Relaxed structures from a DFT study of the reaction TiBr4* → TiBr3* + Br* on Si-terminated C54-TiSi2(111) precovered with 10.3 Cl per nm²

They can include metastable forms and reference structures, such as a clean host or a free molecule. Learned potentials proposed many of the starting structures, and made any amorphous part.

A slab (Cl14Si48Ti24), relaxed in rev-vdW-DF2 with the first 30 atoms held:
86
Lattice="11.8869 0 0 -3.2621 11.4608 0 0 0 25" pbc="T T F"
Si 0.07 2.651 6
Si 6.014 2.651 6
Si 2.945 6.471 6
Si 8.889 6.471 6
Si -0.123 10.292 6
Si 5.82 10.292 6
Si 3.042 1.896 6.934
Si 8.986 1.896 6.934
Si -0.026 5.716 6.934
Si 5.917 5.716 6.934
Si 2.849 9.536 6.934
Si 8.792 9.536 6.934
Ti 5.072 0.384 7.256
Ti 11.016 0.384 7.256
Ti 2.004 4.204 7.256
Ti 7.947 4.204 7.256
Ti -1.065 8.024 7.256
Ti 4.879 8.024 7.256
Ti -0.968 3.448 8.19
Ti 4.975 3.448 8.19
Ti 1.907 7.269 8.19
Ti 7.85 7.269 8.19
Ti -1.162 11.089 8.19
Ti 4.782 11.089 8.19
Si 1.062 1.936 8.512
Si 7.005 1.936 8.512
Si 3.937 5.757 8.512
Si 9.88 5.757 8.512
Si 0.868 9.577 8.512
Si 6.812 9.577 8.512
Si 9.893 1.223 9.432
Si 0.958 5.038 9.407
Si 6.853 5.054 9.392
Si -2.114 8.843 9.42
Si 3.943 1.254 9.451
Si 3.75 8.811 9.477
Si 2.638 11.219 9.642
Si 2.94 3.502 9.67
Si 8.838 3.512 9.696
Si -0.147 7.26 9.691
Si 5.754 7.307 9.74
Si 8.627 11.133 9.688
Si 0.041 2.66 10.532
Si 5.958 2.761 10.555
Si -0.189 10.344 10.565
Si 5.837 10.359 10.639
Si 2.837 6.453 10.685
Si 8.89 6.482 10.736
Ti -1.009 4.921 10.949
Ti 7.753 8.781 10.956
Ti 8.004 1.228 11.149
Ti 4.944 5.052 11.111
Ti 2.022 1.165 11.204
Ti 1.751 8.774 11.244
Si 3.711 10.386 11.719
Ti 1.852 4.133 11.845
Ti -1.162 7.974 11.892
Si -2.229 10.212 11.926
Ti 4.874 0.344 12.018
Ti 7.897 4.13 12.021
Ti 10.882 0.334 12.052
Si 3.975 2.835 12.095
Si 10.04 2.782 12.117
Si 0.828 6.391 12.088
Si 6.973 6.523 12.109
Ti 4.718 7.936 12.071
Si 6.167 2.431 13.007
Si 0.33 2.576 13.155
Si 0.19 9.664 13.268
Cl 8.873 0.487 13.394
Si 7.49 9.1 13.437
Cl 2.84 0.447 13.527
Cl 2.719 8.14 13.461
Cl 4.666 5.812 13.588
Cl 9.012 3.771 14.134
Si 2.553 4.573 14.211
Cl -1.711 6.923 14.179
Si 8.027 6.971 14.231
Cl 5.904 0.629 14.387
Cl 5.513 8.943 14.355
Cl 8.317 10.782 14.544
Cl 0.273 2.383 15.272
Cl 0.418 9.428 15.335
Cl 3.693 3.335 15.472
Cl 1.636 5.795 15.626
Cl 7.507 6.244 16.088
